Relaxed structures from a DFT study of interstitial O in amorphous InGaZnO4 (cooled at 3 K/ps)

They can include metastable forms and reference structures, such as a clean host or a free molecule. Learned potentials proposed many of the starting structures, and made any amorphous part.

A periodic cell (24 Ga, 24 In, 97 O and 24 Zn atoms), relaxed in r2SCAN:
169
Lattice="12.8775 0 0 0 12.8775 0 0 0 12.8775" pbc="T T T"
Zn 12.534 10.938 0.266
O 5.513 1.47 0.449
O 5.242 4.403 0.375
O 8.442 8.909 0.545
O 10.686 10.789 0.569
O 10.003 1.192 0.65
O 11.112 7.184 0.655
O 1.414 10.254 0.671
O 5.875 8.57 1.041
Zn 11.758 0.74 1.103
In 3.241 4.783 1.062
O 9.656 4.503 1.221
Ga 7.623 7.268 1.21
Zn 10.364 8.932 1.226
In 3.419 11.229 1.17
Zn 9.193 12.356 1.222
O 5.545 11.621 1.438
In 2.103 8.273 1.455
O 0.663 1.402 1.567
O 3.498 6.737 1.672
In 7.061 10.202 1.737
In 8.784 2.568 1.786
Ga 6.012 0.502 1.901
O 1.409 4.25 1.895
Ga 10.458 6.004 1.899
O 7.797 0.662 2.244
Zn 6.03 4.678 2.198
O 6.565 6.466 2.511
O 9.135 7.225 2.48
O 0.659 7.509 2.618
O 3.522 9.435 2.597
O 8.737 11.043 2.585
Ga 0.927 2.735 2.804
O 7.103 3.287 2.784
In 4.945 7.802 2.848
O 2.531 12.077 2.814
O 11.72 12.563 2.822
O 11.395 9.347 2.883
Zn 0.584 5.632 2.975
Zn 0.761 12.643 3.028
O 4.2 4.251 3.083
O 11.55 5.426 3.23
O 5.099 1.065 3.373
Ga 4.128 2.537 3.699
O 9.801 2.618 3.728
O 6.649 9.059 3.718
Ga 12.758 8.624 3.809
In 10.591 10.983 3.793
O 2.335 2.148 3.879
Zn 8.055 12.53 3.901
O 12.422 2.754 4.02
Zn 11.143 1.144 4.137
Ga 10.891 4.099 4.34
In 8.492 8.004 4.259
In 2.9 10.738 4.313
Zn 3.465 5.337 4.621
O 1.591 5.558 4.638
O 1.077 9.819 4.621
O 6.428 11.777 4.563
In 7.862 3.351 4.672
O 9.752 12.685 4.736
O 4.627 6.96 4.786
O 9.229 4.904 4.887
O 0.733 0.092 4.966
O 9.349 9.699 4.996
Ga 6.141 10.11 5.193
Ga 2.22 1.104 5.448
In 5.563 0.526 5.493
O 12.466 7.846 5.492
O 7.516 1.523 5.619
O 4.349 2.27 5.575
O 6.271 4.511 5.599
O 4.321 9.906 5.601
O 3.432 12.547 5.622
Ga 5.995 6.307 5.9
Ga 0.974 6.683 5.88
O 7.701 7.076 5.93
O 11.674 4.236 6.05
O 11.74 10.642 6.02
Zn 12.74 2.653 6.115
O 11.337 1.234 6.37
Zn 3.893 8.172 6.413
Ga 0.484 9.408 6.442
In 9.275 0.843 6.586
Ga 5.017 3.601 6.642
O 3.759 4.91 6.592
Zn 8.918 5.55 6.603
O 2.014 8.037 6.679
Ga 10.006 10.228 6.651
In 12.609 12.486 6.735
O 1.436 1.921 6.915
O 6.889 9.891 6.86
O 1.35 10.979 7.279
O 5.411 7.324 7.364
O 9.206 11.792 7.355
O 0.667 5.785 7.493
O 5.629 12.692 7.484
Ga 11.824 5.107 7.638
Zn 7.588 8.24 7.638
In 3.381 11.696 7.552
O 9.466 8.81 7.684
Zn 2.489 5 7.995
O 10.271 6.033 7.953
O 9.084 2.414 8.077
O 5.768 2.806 8.079
O 7.723 4.964 8.096
Ga 6.314 11.076 8.134
O 12.865 8.762 8.328
Zn 1.261 7.369 8.734
O 4.631 10.443 8.686
Ga 7.467 3.247 8.778
O 11.15 10.742 8.764
O 0.126 0.062 8.872
O 3.286 0.422 8.902
Zn 1.729 1.576 8.91
O 11.973 3.75 8.908
In 5.311 1.069 9.238
O 3.051 6.587 9.177
In 10.825 8.655 9.229
In 0.333 10.774 9.219
Ga 9.358 11.377 9.183
Ga 10.285 3.147 9.256
O 2.342 3.609 9.329
Ga 8.889 5.991 9.32
In 5.211 6.72 9.325
O 7.425 7.285 9.43
O 7.479 11.657 9.4
O 7.15 1.953 10.147
O 9.122 4.346 10.174
O 2.123 10.505 10.229
O 5.295 4.823 10.268
O 0.561 6.219 10.301
O 9.264 9.85 10.408
Zn 3.949 11.054 10.422
O 9.983 7.088 10.506
O 10.028 12.578 10.482
In 11.935 0.694 10.569
Ga 3.715 3.883 10.571
In 0.531 4.077 10.638
O 0.79 1.987 10.902
O 10.502 2.245 10.862
O 5.204 12.466 10.907
O 4.469 2.263 10.998
Zn 2.556 6.572 11.12
O 11.767 8.858 11.205
O 6.44 9.489 11.236
Zn 6.828 11.359 11.225
In 8.187 8.261 11.266
O 12.741 9.935 11.271
O 4.635 7.219 11.386
In 8.682 1.109 11.451
In 11.986 6.772 11.718
Ga 1.813 9.611 11.789
Zn 9.798 11.01 11.826
O 2.603 4.678 11.872
O 11.854 4.678 11.946
Zn 5.846 5.742 12.005
Ga 4.393 0.756 12.097
In 9.883 4.044 12.112
Zn 6.205 2.941 12.208
Ga 5.121 8.766 12.24
O 1.673 7.838 12.287
O 3.743 9.989 12.265
O 7.562 6.503 12.403
O 8.126 12.146 12.403
O 12.591 12.734 12.364
Zn 1.315 1.026 12.578
O 8.106 2.846 12.577
O 2.913 12.868 12.738

A periodic cell (24 Ga, 24 In, 97 O and 24 Zn atoms), relaxed in HSE06:
169
Lattice="12.8775 0 0 0 12.8775 0 0 0 12.8775" pbc="T T T"
Zn 12.539 10.923 0.219
O 5.236 4.452 0.416
O 5.444 1.465 0.504
O 11.088 7.156 0.638
O 8.43 8.909 0.569
O 10.697 10.771 0.559
O 10.009 1.218 0.666
O 1.426 10.257 0.664
O 5.859 8.581 1.043
Zn 11.755 0.718 1.108
In 3.231 4.801 1.086
O 9.639 4.486 1.183
Ga 7.617 7.276 1.214
Zn 10.374 8.917 1.21
In 3.413 11.235 1.167
Zn 9.138 12.403 1.196
In 2.101 8.275 1.465
O 5.54 11.611 1.461
O 0.662 1.401 1.568
O 3.48 6.734 1.722
In 7.051 10.192 1.743
In 8.785 2.572 1.784
Ga 5.988 0.487 1.927
O 1.415 4.253 1.917
Ga 10.436 5.979 1.883
O 7.771 0.686 2.241
Zn 6.014 4.705 2.257
O 6.554 6.497 2.516
O 9.122 7.196 2.49
O 0.644 7.532 2.613
O 3.515 9.434 2.588
O 8.712 11.078 2.557
Ga 0.927 2.732 2.803
O 7.131 3.322 2.782
O 2.537 12.059 2.818
O 11.726 12.553 2.827
In 4.936 7.817 2.851
O 11.382 9.342 2.893
Zn 0.568 5.651 2.981
Zn 0.772 12.658 3.046
O 4.191 4.237 3.101
O 11.533 5.39 3.199
O 5.11 1.075 3.403
Ga 4.114 2.528 3.715
O 9.803 2.607 3.718
O 6.662 9.073 3.71
In 10.551 10.988 3.731
Ga 12.755 8.642 3.817
O 2.329 2.129 3.882
Zn 8.045 12.557 3.899
O 12.424 2.741 4.014
Zn 11.139 1.13 4.136
In 8.487 8.01 4.247
Ga 10.893 4.082 4.338
In 2.898 10.728 4.311
Zn 3.458 5.351 4.626
O 1.588 5.593 4.636
O 1.082 9.823 4.631
O 6.433 11.792 4.586
In 7.868 3.337 4.67
O 9.748 12.662 4.731
O 4.643 6.959 4.783
O 9.235 4.863 4.906
O 0.742 0.082 4.987
O 9.365 9.692 4.974
Ga 6.141 10.118 5.183
In 5.565 0.532 5.51
Ga 2.223 1.097 5.46
O 12.472 7.855 5.493
O 7.532 1.518 5.618
O 4.349 2.268 5.583
O 6.277 4.513 5.603
O 4.329 9.885 5.552
O 3.435 12.542 5.642
Ga 6.005 6.31 5.898
Ga 0.976 6.698 5.891
O 7.709 7.081 5.916
O 11.695 4.234 6.037
Zn 12.737 2.632 6.102
O 11.761 10.628 6.064
O 11.342 1.206 6.354
Zn 3.897 8.172 6.404
Ga 0.488 9.409 6.455
In 9.29 0.829 6.578
Ga 5.011 3.61 6.634
O 3.747 4.903 6.592
Zn 8.92 5.55 6.602
Ga 10.014 10.228 6.625
O 2.017 8.045 6.681
In 12.611 12.47 6.74
O 1.443 1.925 6.916
O 6.87 9.888 6.854
O 1.357 10.984 7.299
O 5.406 7.304 7.368
O 9.251 11.793 7.358
O 0.663 5.793 7.497
O 5.639 12.712 7.492
Ga 11.826 5.102 7.623
Zn 7.605 8.248 7.634
In 3.359 11.735 7.574
O 9.479 8.838 7.691
O 10.274 6.021 7.949
O 9.125 2.435 8.024
Zn 2.492 5.005 8.012
O 5.762 2.819 8.067
O 7.741 4.949 8.099
Ga 6.301 11.084 8.117
O 12.868 8.763 8.335
Ga 7.486 3.216 8.711
O 4.613 10.479 8.672
Zn 1.241 7.356 8.754
O 11.169 10.739 8.821
O 0.116 0.052 8.871
O 3.299 0.453 8.913
Zn 1.721 1.584 8.912
O 11.977 3.758 8.902
In 5.323 1.089 9.234
Ga 10.29 3.158 9.241
O 3.042 6.594 9.187
In 10.829 8.672 9.238
In 0.341 10.766 9.225
Ga 9.37 11.355 9.181
Ga 8.892 5.98 9.318
In 5.199 6.723 9.324
O 2.347 3.62 9.359
O 7.435 7.279 9.422
O 7.492 11.606 9.375
O 7.206 1.884 10.025
O 9.152 4.348 10.179
O 5.276 4.852 10.275
O 0.555 6.207 10.343
O 2.115 10.544 10.25
O 9.27 9.836 10.43
Zn 3.948 11.079 10.421
O 9.987 7.091 10.489
O 10.022 12.573 10.473
In 11.928 0.682 10.558
Ga 3.725 3.885 10.593
In 0.522 4.071 10.633
O 10.489 2.222 10.829
O 0.77 1.988 10.895
O 5.216 12.489 10.899
O 4.523 2.285 11.022
Zn 2.555 6.555 11.131
O 11.805 8.828 11.194
Zn 6.832 11.36 11.196
In 8.179 8.258 11.262
O 6.456 9.493 11.252
O 12.764 9.875 11.262
In 8.655 1.104 11.383
O 4.653 7.248 11.368
In 11.904 6.729 11.683
Ga 1.845 9.618 11.794
Zn 9.791 11.028 11.83
O 11.835 4.645 11.927
O 2.626 4.673 11.902
Zn 5.835 5.764 12.003
Ga 4.394 0.762 12.088
In 9.886 3.975 12.102
Ga 5.123 8.783 12.24
O 1.767 7.86 12.301
O 3.769 10.025 12.257
Zn 6.173 2.962 12.37
O 7.55 6.529 12.405
O 8.119 12.173 12.373
O 12.577 12.735 12.351
Zn 1.305 1.016 12.575
O 8.083 2.801 12.55
O 2.917 12.873 12.727

A periodic cell (24 Ga, 24 In, 96 O and 24 Zn atoms), relaxed in r2SCAN:
168
Lattice="12.8775 0 0 0 12.8775 0 0 0 12.8775" pbc="T T T"
Zn 12.464 10.711 0.01
O 5.553 1.444 0.408
O 5.281 4.387 0.367
O 10.022 1.173 0.646
O 11.15 7.27 0.643
O 8.452 8.929 0.589
O 1.353 10.13 0.597
O 10.687 10.815 0.606
Zn 11.757 0.533 1.039
In 3.271 4.768 1.054
O 5.906 8.536 1.063
In 3.384 11.163 1.096
O 9.749 4.534 1.244
Ga 7.661 7.268 1.23
Zn 10.353 8.967 1.28
Zn 9.128 12.401 1.266
O 5.538 11.603 1.43
O 0.634 1.336 1.522
In 2.152 8.235 1.484
O 3.539 6.695 1.736
In 8.835 2.602 1.777
In 7.048 10.193 1.783
Ga 6.017 0.484 1.88
O 1.438 4.219 1.883
Ga 10.544 6.055 1.887
Zn 6.057 4.676 2.19
O 7.795 0.698 2.267
O 6.624 6.453 2.54
O 9.187 7.236 2.489
O 0.678 7.498 2.633
O 3.558 9.41 2.602
O 8.724 11.064 2.613
Ga 0.93 2.682 2.744
O 7.15 3.306 2.78
O 2.509 12.002 2.754
O 11.706 12.555 2.845
In 4.989 7.777 2.875
O 11.382 9.333 2.94
Zn 0.638 5.607 2.982
Zn 0.753 12.592 3.002
O 4.237 4.242 3.082
O 11.596 5.459 3.243
O 5.121 1.052 3.36
Ga 4.148 2.526 3.679
O 9.829 2.629 3.725
O 2.357 2.113 3.821
Ga 12.783 8.624 3.817
O 6.686 9.045 3.751
In 10.57 10.989 3.797
Zn 8.064 12.595 3.94
O 12.45 2.761 3.991
Zn 11.159 1.152 4.132
Ga 10.918 4.12 4.328
In 8.535 7.975 4.277
In 2.938 10.723 4.294
Zn 3.522 5.338 4.623
O 1.65 5.573 4.64
O 1.101 9.829 4.626
O 6.456 11.77 4.579
In 7.893 3.345 4.668
O 4.685 6.959 4.819
O 9.768 12.683 4.774
O 0.752 0.076 4.935
O 9.253 4.905 4.902
O 9.37 9.683 5.042
Ga 6.181 10.105 5.224
Ga 2.237 1.092 5.401
In 5.581 0.52 5.495
O 12.504 7.856 5.507
O 7.552 1.505 5.614
O 4.385 2.273 5.554
O 6.33 4.519 5.632
O 4.354 9.914 5.62
O 3.463 12.548 5.584
Ga 6.055 6.317 5.938
Ga 1.019 6.698 5.875
O 11.719 4.265 6.032
O 7.767 7.09 5.982
Zn 12.785 2.687 6.069
O 11.781 10.655 6.104
O 11.366 1.274 6.355
Zn 3.94 8.175 6.447
Ga 0.511 9.427 6.449
In 9.316 0.866 6.622
Ga 5.051 3.595 6.635
O 3.798 4.904 6.596
Zn 8.919 5.492 6.637
O 2.057 8.049 6.692
Ga 10.038 10.238 6.67
In 12.646 12.531 6.723
O 1.467 1.93 6.861
O 6.923 9.884 6.897
O 1.405 11.011 7.272
O 5.461 7.329 7.391
O 9.322 11.82 7.418
O 0.711 5.797 7.483
In 3.432 11.712 7.529
O 5.644 12.656 7.496
Ga 11.867 5.125 7.63
Zn 7.725 8.275 7.671
O 10.297 6.027 7.935
O 9.566 8.935 7.855
Zn 2.523 5.006 7.995
O 9.097 2.44 8.123
O 5.8 2.775 8.063
O 7.74 4.989 8.158
Ga 6.305 11.036 8.184
O 0.043 8.813 8.326
Zn 1.318 7.392 8.714
O 4.605 10.43 8.725
O 0.179 0.134 8.842
Ga 7.461 3.272 8.805
O 3.285 0.444 8.858
Zn 1.744 1.615 8.87
O 12.007 3.779 8.913
O 11.268 10.854 8.979
In 5.301 1.06 9.241
O 3.13 6.581 9.164
In 0.425 10.839 9.197
Ga 9.393 11.376 9.235
Ga 10.311 3.203 9.279
O 2.353 3.609 9.325
Ga 9.005 6.064 9.343
In 5.301 6.683 9.33
In 11 8.792 9.407
O 7.509 11.581 9.425
O 7.538 7.32 9.46
O 7.141 2.005 10.201
O 9.213 4.44 10.213
O 5.347 4.78 10.271
O 0.622 6.272 10.261
O 2.04 10.406 10.33
In 11.94 0.718 10.533
O 10.151 7.194 10.531
O 9.397 9.887 10.537
Zn 3.906 10.935 10.495
O 9.994 12.663 10.492
Ga 3.742 3.858 10.561
In 0.548 4.118 10.663
O 0.772 2.01 10.935
O 10.554 2.312 10.891
O 5.169 12.423 10.879
O 4.456 2.226 10.978
Zn 2.653 6.529 11.087
In 8.258 8.299 11.307
O 12.524 9.174 11.303
O 6.493 9.494 11.272
Zn 6.813 11.383 11.255
O 4.724 7.184 11.383
In 8.719 1.192 11.492
Ga 1.555 9.366 11.743
In 12.173 6.961 11.754
O 2.642 4.651 11.864
Zn 9.763 11.163 11.9
O 11.942 4.828 11.976
Zn 5.933 5.716 12.01
Ga 4.399 0.728 12.086
In 9.988 4.14 12.13
Zn 6.249 2.925 12.173
Ga 5.165 8.742 12.254
O 3.746 9.898 12.264
O 12.603 12.589 12.254
O 7.639 6.512 12.414
O 1.728 7.635 12.37
O 8.091 12.22 12.42
Zn 1.297 0.966 12.546
O 8.162 2.929 12.595
O 2.915 12.839 12.716

A periodic cell (24 Ga, 24 In, 97 O and 24 Zn atoms, charge -1, net moment 1 μB), relaxed in r2SCAN:
169
Lattice="12.8775 0 0 0 12.8775 0 0 0 12.8775" pbc="T T T"
O 5.307 4.407 0.328
O 5.479 1.507 0.386
O 8.614 8.877 0.415
O 10.731 10.795 0.515
O 1.231 10.23 0.623
O 11.185 7.195 0.677
O 10.053 1.215 0.76
In 3.309 4.876 0.991
In 7.258 10.465 0.984
Zn 9.437 12.248 1.047
O 6.065 8.652 1.116
In 3.412 11.236 1.115
Zn 12.504 11.189 1.141
O 9.636 4.5 1.241
Ga 7.657 7.361 1.196
Zn 10.424 8.94 1.24
Zn 11.798 1.105 1.308
In 2.21 8.345 1.314
O 5.533 11.656 1.369
O 3.655 6.843 1.539
O 0.734 1.548 1.654
Ga 6.014 0.519 1.825
In 8.713 2.535 1.792
O 1.462 4.376 1.849
Ga 10.44 6.022 1.874
Zn 6.077 4.739 2.145
O 7.784 0.638 2.216
O 8.758 10.957 2.433
O 6.648 6.499 2.526
O 9.201 7.336 2.47
O 0.863 7.601 2.64
O 3.554 9.483 2.598
O 11.65 9.572 2.743
O 7.049 3.291 2.8
O 2.495 12.066 2.766
O 11.861 12.518 2.81
Ga 1.001 2.928 2.853
Zn 0.574 5.751 2.894
In 5.028 7.886 2.861
O 4.229 4.288 3.03
Zn 0.885 0.035 3.214
O 11.557 5.459 3.202
O 5.118 1.054 3.341
Ga 4.205 2.567 3.628
O 9.771 2.642 3.721
Zn 7.987 12.295 3.707
Ga 0.024 8.732 3.758
In 10.579 10.965 3.817
O 2.393 2.222 3.86
O 12.39 2.778 3.93
O 6.553 8.902 4.019
Zn 11.031 1.146 4.118
Ga 10.869 4.133 4.302
In 8.431 7.99 4.257
In 2.981 10.786 4.285
Zn 3.451 5.332 4.591
O 1.552 5.469 4.585
O 9.647 12.67 4.631
In 7.849 3.382 4.671
O 1.146 9.917 4.658
O 6.446 11.74 4.667
O 9.208 4.952 4.836
O 4.59 6.942 4.764
O 9.394 9.654 4.982
O 0.811 0.377 5.139
Ga 6.114 10.088 5.325
O 12.508 7.873 5.381
In 5.606 0.537 5.491
O 4.361 2.284 5.547
Ga 2.393 1.323 5.554
O 6.262 4.551 5.6
O 3.458 12.625 5.6
O 7.476 1.619 5.714
Ga 0.948 6.635 5.808
O 4.261 9.985 5.756
Ga 6.014 6.362 5.854
O 11.733 10.671 5.91
Zn 12.693 2.564 5.981
O 11.582 4.149 6.037
O 7.743 7.05 5.981
O 11.275 1.18 6.241
Zn 3.881 8.133 6.407
Ga 0.553 9.364 6.426
In 9.214 0.79 6.555
Ga 5.025 3.637 6.638
O 3.666 4.835 6.557
Zn 8.931 5.522 6.6
O 2.012 7.967 6.598
Ga 10.049 10.206 6.658
In 12.565 12.452 6.716
O 1.549 2.396 6.857
O 6.874 9.859 6.982
O 5.395 7.3 7.339
O 1.373 10.973 7.254
O 0.65 5.668 7.388
O 9.224 11.76 7.363
Zn 2.105 4.245 7.486
In 3.431 11.648 7.489
O 5.622 12.654 7.503
Ga 11.799 5.026 7.621
Zn 7.672 8.221 7.664
O 9.551 8.771 7.673
O 10.288 6.007 7.936
O 5.762 2.79 8.058
O 7.776 4.899 8.114
O 9.083 2.3 8.15
O 0.039 8.705 8.221
Ga 6.276 11.052 8.222
Zn 1.334 7.251 8.645
O 11.224 10.742 8.64
O 0.119 0.197 8.746
O 3.203 0.485 8.692
Ga 7.469 3.186 8.779
O 4.585 10.446 8.795
O 11.967 3.682 8.899
Zn 1.647 1.569 8.982
In 5.186 1.081 9.205
In 10.976 8.579 9.181
In 0.397 10.819 9.155
Ga 9.411 11.348 9.217
Ga 10.301 3.05 9.309
O 2.275 3.589 9.322
Ga 8.93 5.947 9.331
O 3.088 6.776 9.278
In 5.168 6.75 9.318
O 7.459 7.281 9.435
O 7.524 11.588 9.415
O 7.084 1.944 10.196
O 9.175 4.308 10.202
O 5.302 4.83 10.231
O 0.504 6.175 10.198
O 1.972 10.098 10.297
O 9.49 9.808 10.38
Ga 3.685 3.951 10.498
O 10.044 7.068 10.465
O 10.015 12.583 10.472
In 0.517 4.08 10.632
Zn 3.777 10.774 10.561
In 11.979 0.557 10.657
O 5.038 12.425 10.827
O 0.767 1.948 10.95
O 10.551 2.194 10.936
O 4.367 2.27 10.925
Zn 2.506 6.696 11.102
O 12.151 8.874 11.119
O 12.612 11.382 11.123
In 8.294 8.281 11.223
Zn 6.753 11.515 11.159
O 4.77 7.253 11.417
In 8.692 1.047 11.45
O 6.603 9.623 11.52
Zn 10.855 10.554 11.53
In 12.045 6.814 11.707
Ga 0.958 9.546 11.745
O 2.617 4.747 11.832
Ga 4.355 0.77 12.047
O 11.887 4.695 11.986
Zn 5.934 5.743 11.96
Zn 6.232 2.923 12.106
In 9.934 4.002 12.141
O 1.475 7.777 12.316
Ga 5.197 8.756 12.334
O 7.619 6.535 12.405
O 3.805 9.926 12.385
O 7.942 12.196 12.529
O 8.138 2.791 12.575
O 2.888 0.012 12.734
O 12.553 0.008 12.726
Zn 1.328 1.079 12.651

A periodic cell (24 Ga, 24 In, 97 O and 24 Zn atoms, charge -1, net moment 1 μB), relaxed in HSE06:
169
Lattice="12.8775 0 0 0 12.8775 0 0 0 12.8775" pbc="T T T"
O 5.301 4.437 0.347
O 5.448 1.501 0.413
O 8.614 8.874 0.427
O 10.735 10.785 0.52
O 1.24 10.218 0.625
O 11.166 7.174 0.664
O 10.056 1.226 0.76
In 3.306 4.889 1.01
In 7.26 10.466 0.963
Zn 9.434 12.255 1.014
O 6.061 8.662 1.118
In 3.417 11.234 1.111
Zn 12.512 11.195 1.106
O 9.633 4.484 1.218
Ga 7.651 7.37 1.195
Zn 10.43 8.927 1.242
Zn 11.801 1.09 1.307
In 2.2 8.336 1.351
O 5.537 11.65 1.371
O 0.742 1.548 1.635
O 3.641 6.839 1.581
Ga 6.008 0.507 1.833
In 8.718 2.528 1.783
O 1.474 4.381 1.873
Ga 10.424 6.005 1.866
O 7.772 0.652 2.214
Zn 6.071 4.745 2.173
O 8.747 10.977 2.413
O 6.634 6.513 2.514
O 9.185 7.311 2.482
O 0.832 7.61 2.649
O 3.552 9.476 2.593
Ga 1.006 2.915 2.839
O 7.08 3.309 2.795
O 11.626 9.554 2.77
O 2.497 12.04 2.767
O 11.873 12.508 2.802
Zn 0.562 5.753 2.915
In 5.034 7.894 2.861
O 4.228 4.27 3.04
Zn 0.898 0.044 3.214
O 11.54 5.433 3.187
O 5.13 1.055 3.353
Ga 4.198 2.553 3.633
O 9.78 2.628 3.706
Zn 7.988 12.309 3.699
Ga 0.01 8.736 3.782
In 10.558 10.969 3.78
O 2.392 2.204 3.857
O 12.401 2.765 3.918
O 6.56 8.91 4.01
Zn 11.034 1.135 4.117
Ga 10.869 4.115 4.3
In 8.426 8.007 4.251
In 2.972 10.77 4.281
Zn 3.455 5.339 4.593
O 1.56 5.506 4.595
O 9.655 12.654 4.63
In 7.855 3.358 4.665
O 1.147 9.911 4.673
O 6.458 11.75 4.682
O 4.608 6.944 4.767
O 9.211 4.9 4.865
O 9.407 9.654 4.967
O 0.815 0.374 5.147
Ga 6.11 10.093 5.309
O 12.514 7.879 5.402
In 5.609 0.535 5.497
O 4.367 2.275 5.544
Ga 2.395 1.318 5.555
O 6.274 4.548 5.606
O 3.456 12.623 5.613
O 7.493 1.606 5.712
O 4.265 9.975 5.718
Ga 0.956 6.651 5.829
Ga 6.02 6.359 5.86
O 11.747 10.666 5.942
Zn 12.699 2.55 5.965
O 11.612 4.15 6.021
O 7.745 7.054 5.966
O 11.279 1.164 6.233
Zn 3.888 8.137 6.402
Ga 0.551 9.371 6.446
In 9.228 0.782 6.553
Ga 5.029 3.633 6.626
O 3.666 4.818 6.554
Zn 8.916 5.516 6.605
O 2.014 7.978 6.614
Ga 10.051 10.212 6.638
In 12.572 12.448 6.713
O 1.555 2.391 6.855
O 6.85 9.853 6.972
O 1.373 10.981 7.277
O 0.647 5.673 7.397
O 5.39 7.277 7.35
O 9.255 11.765 7.365
Zn 2.107 4.241 7.496
In 3.41 11.684 7.501
O 5.619 12.668 7.504
Ga 11.797 5.025 7.603
Zn 7.685 8.23 7.66
O 9.561 8.795 7.673
O 10.285 5.995 7.929
O 5.758 2.79 8.046
O 9.104 2.317 8.122
O 7.783 4.887 8.131
O 0.035 8.711 8.236
Ga 6.257 11.055 8.201
O 0.108 0.193 8.738
O 3.211 0.504 8.709
Ga 7.473 3.163 8.742
Zn 1.325 7.253 8.656
O 11.231 10.739 8.691
O 4.561 10.475 8.776
O 11.959 3.695 8.893
Zn 1.639 1.57 8.987
In 5.196 1.093 9.205
In 10.976 8.604 9.182
In 0.389 10.831 9.17
Ga 9.412 11.339 9.22
Ga 10.293 3.072 9.303
O 2.27 3.601 9.344
Ga 8.937 5.951 9.331
In 5.145 6.749 9.321
O 3.08 6.801 9.299
O 7.485 7.287 9.434
O 7.521 11.54 9.39
O 7.108 1.908 10.133
O 9.2 4.329 10.213
O 5.278 4.851 10.237
O 0.509 6.173 10.237
O 1.947 10.137 10.318
O 9.488 9.804 10.395
O 9.989 12.611 10.442
Ga 3.684 3.949 10.518
O 10.066 7.087 10.45
In 11.952 0.57 10.633
In 0.496 4.078 10.623
Zn 3.767 10.794 10.555
O 5.05 12.443 10.816
O 0.74 1.951 10.935
O 10.536 2.196 10.918
O 4.399 2.281 10.939
Zn 2.48 6.66 11.112
O 12.175 8.875 11.142
O 12.581 11.432 11.134
Zn 6.761 11.519 11.135
In 8.294 8.283 11.228
In 8.667 1.054 11.415
O 4.807 7.287 11.4
Zn 10.866 10.531 11.535
O 6.631 9.642 11.559
In 11.992 6.803 11.684
Ga 0.991 9.505 11.761
O 2.631 4.735 11.86
Ga 4.363 0.768 12.042
O 11.872 4.687 11.968
Zn 5.927 5.764 11.961
In 9.937 3.972 12.137
Zn 6.208 2.938 12.191
O 1.53 7.782 12.342
Ga 5.205 8.778 12.334
O 7.618 6.554 12.405
O 3.829 9.959 12.372
O 7.935 12.214 12.513
Zn 1.33 1.069 12.63
O 8.123 2.775 12.557
O 2.9 0.013 12.731
O 12.565 12.87 12.697
